Monoclinic NaAlSnTe2Se2 from first principles

NaAlSnTe2Se2 was built from NaAlSnSe4 (I-4; itself a constructed crystal) by replacing 50% of the Se by Te in an ordered pattern.

Our DFT code relaxed the cell in r2SCAN, with our DFT code's soft PAW datasets, plane waves to 500 eV, Gaussian smearing of 0.02 eV. That geometry also served for the hybrid HSE06 (our DFT code). A copy was also relaxed with PBEsol (our DFT code).

Computing times, on virtual CPUs of a shared AMD EPYC server
Method | k-points | One run
r2SCAN (our DFT code) | 5×5×5 | 85 s on 1 CPU
PBEsol (our DFT code) | 5×5×5 | 63 s on 1 CPU
SCAN (GPAW) | 5×5×5 | not given
MS1 (VASP) | 5×5×5 | not given
SCAN0 (VASP) | 3×3×3 | not given
HSE06 (our DFT code) | 3×3×3 | 66 s on 1 CPU
One run is the wall time to compute the 7-atom cell from scratch, at fixed geometry with those k-points, plus any analysis of its bands, orbitals and charges, which differs between methods.

Spin-orbit coupling is left out of the properties listed below, though the crystal holds Te.

{"space_group": "C2 (No. 5)", "abc_angstrom": [9.566, 10.228, 6.489], "angles": [90, 132.58, 90], "sites": [["Na", "2a", 0, 0.0451, 0], ["Al", "2b", 0, 0.7387, 0.5], ["Te", "4c", 0.2424, 0.3474, 0.4819], ["Se", "4c", 0.3053, 0.1388, 0.0485], ["Sn", "2a", 0, 0.4937, 0]]}

Property | Method and value
Band gap (eV) | r2SCAN gives 1.89, HSE06 gives 2.39, PBEsol gives 1.40
Formation energy (eV/atom) | r2SCAN gives −0.712, PBEsol gives −0.539
Volume per atom (Å³) | r2SCAN gives 33.39, PBEsol gives 32.10
Mean static permittivity | r2SCAN gives 8.9, PBEsol gives 10.3
Bulk modulus (GPa) | PBEsol gives 17
Harmonic-mean electron mass (m_e) | r2SCAN gives 0.604, PBEsol gives 0.476

In r2SCAN the conduction edge is mainly Te p, Sn s and Se p. SCAN0 typically makes a semiconductor's gap 0.7 eV too wide. The hybrid SCAN0 in the program VASP disagrees on the band gap, giving 3.22 eV.

At 0 K, r2SCAN finds no imaginary vibration at the zone centre.